Relaxed structures: Cs2VBr6

In Cs2VBr6, one V atom in 4 was replaced by In, Sb or Pb. All runs used one cell of 36 atoms, in which the atoms and the lattice relaxed.

Cs2VBr6 (Fm-3m), spin-polarized, relaxed in r2SCAN+rVV10:
{"group": "Fm-3m", "cell": {"a": 10.535}, "sites": [["Br", "24e", 0, 0, 0.2361], ["Cs", "8c", 0.25, 0.25, 0.25], ["V", "4a", 0, 0, 0]]}

In substituting for V in Cs2VBr6 (Fm-3m), 1 in 4, spin-polarized, relaxed in r2SCAN:
{"group": "Pm-3m", "cell": {"a": 10.799}, "sites": [["Br", "6e", 0, 0, 0.2503], ["Br", "6f", 0.2303, 0.5, 0.5], ["Br", "12h", 0, 0.2714, 0.5], ["Cs", "8g", 0.245, 0.245, 0.245], ["In", "1a", 0, 0, 0], ["V", "3c", 0, 0.5, 0.5]]}

In substituting for V in Cs2VBr6 (Fm-3m), 1 in 4, spin-polarized, relaxed in PBEsol:
{"group": "Pm-3m", "cell": {"a": 10.585}, "sites": [["Br", "6e", 0, 0, 0.254], ["Br", "6f", 0.2327, 0.5, 0.5], ["Br", "12h", 0, 0.2686, 0.5], ["Cs", "8g", 0.2455, 0.2455, 0.2455], ["In", "1a", 0, 0, 0], ["V", "3c", 0, 0.5, 0.5]]}

In substituting for V in Cs2VBr6 (Fm-3m), 1 in 4, spin-polarized, relaxed in r2SCAN+rVV10:
{"group": "Pm-3m", "cell": {"a": 10.586}, "sites": [["Br", "6e", 0, 0, 0.2544], ["Br", "6f", 0.2349, 0.5, 0.5], ["Br", "12h", 0, 0.2673, 0.5], ["Cs", "8g", 0.2463, 0.2463, 0.2463], ["In", "1a", 0, 0, 0], ["V", "3c", 0, 0.5, 0.5]]}

Sb substituting for V in Cs2VBr6 (Fm-3m), 1 in 4, spin-polarized, relaxed in r2SCAN:
{"group": "Pm-3m", "cell": {"a": 10.832}, "sites": [["Br", "6e", 0, 0, 0.2388], ["Br", "6f", 0.2333, 0.5, 0.5], ["Br", "12h", 0, 0.2684, 0.5], ["Cs", "8g", 0.2599, 0.2599, 0.2599], ["Sb", "1a", 0, 0, 0], ["V", "3c", 0, 0.5, 0.5]]}

Sb substituting for V in Cs2VBr6 (Fm-3m), 1 in 4, spin-polarized, relaxed in PBEsol (doubtful):
{"group": "Pm-3m", "cell": {"a": 10.606}, "sites": [["Br", "6e", 0, 0, 0.2566], ["Br", "6f", 0.2332, 0.5, 0.5], ["Br", "12h", 0, 0.2681, 0.5], ["Cs", "8g", 0.2503, 0.2503, 0.2503], ["Sb", "1a", 0, 0, 0], ["V", "3c", 0, 0.5, 0.5]]}

Sb substituting for V in Cs2VBr6 (Fm-3m), 1 in 4, spin-polarized, relaxed in r2SCAN+rVV10:
{"group": "Pm-3m", "cell": {"a": 10.614}, "sites": [["Br", "6e", 0, 0, 0.2438], ["Br", "6f", 0.2371, 0.5, 0.5], ["Br", "12h", 0, 0.2641, 0.5], ["Cs", "8g", 0.2578, 0.2578, 0.2578], ["Sb", "1a", 0, 0, 0], ["V", "3c", 0, 0.5, 0.5]]}

Pb substituting for V in Cs2VBr6 (Fm-3m), 1 in 4, spin-polarized, relaxed in r2SCAN:
{"group": "Pm-3m", "cell": {"a": 10.832}, "sites": [["Br", "6e", 0, 0, 0.2514], ["Br", "6f", 0.2315, 0.5, 0.5], ["Br", "12h", 0, 0.2705, 0.5], ["Cs", "8g", 0.2528, 0.2528, 0.2528], ["Pb", "1a", 0, 0, 0], ["V", "3c", 0, 0.5, 0.5]]}

Pb substituting for V in Cs2VBr6 (Fm-3m), 1 in 4, spin-polarized, relaxed in PBEsol:
{"group": "Pm-3m", "cell": {"a": 10.617}, "sites": [["Br", "6e", 0, 0, 0.2567], ["Br", "6f", 0.2333, 0.5, 0.5], ["Br", "12h", 0, 0.268, 0.5], ["Cs", "8g", 0.2519, 0.2519, 0.2519], ["Pb", "1a", 0, 0, 0], ["V", "3c", 0, 0.5, 0.5]]}

Pb substituting for V in Cs2VBr6 (Fm-3m), 1 in 4, spin-polarized, relaxed in r2SCAN+rVV10:
{"group": "Pm-3m", "cell": {"a": 10.623}, "sites": [["Br", "6e", 0, 0, 0.2556], ["Br", "6f", 0.2356, 0.5, 0.5], ["Br", "12h", 0, 0.2664, 0.5], ["Cs", "8g", 0.2524, 0.2524, 0.2524], ["Pb", "1a", 0, 0, 0], ["V", "3c", 0, 0.5, 0.5]]}
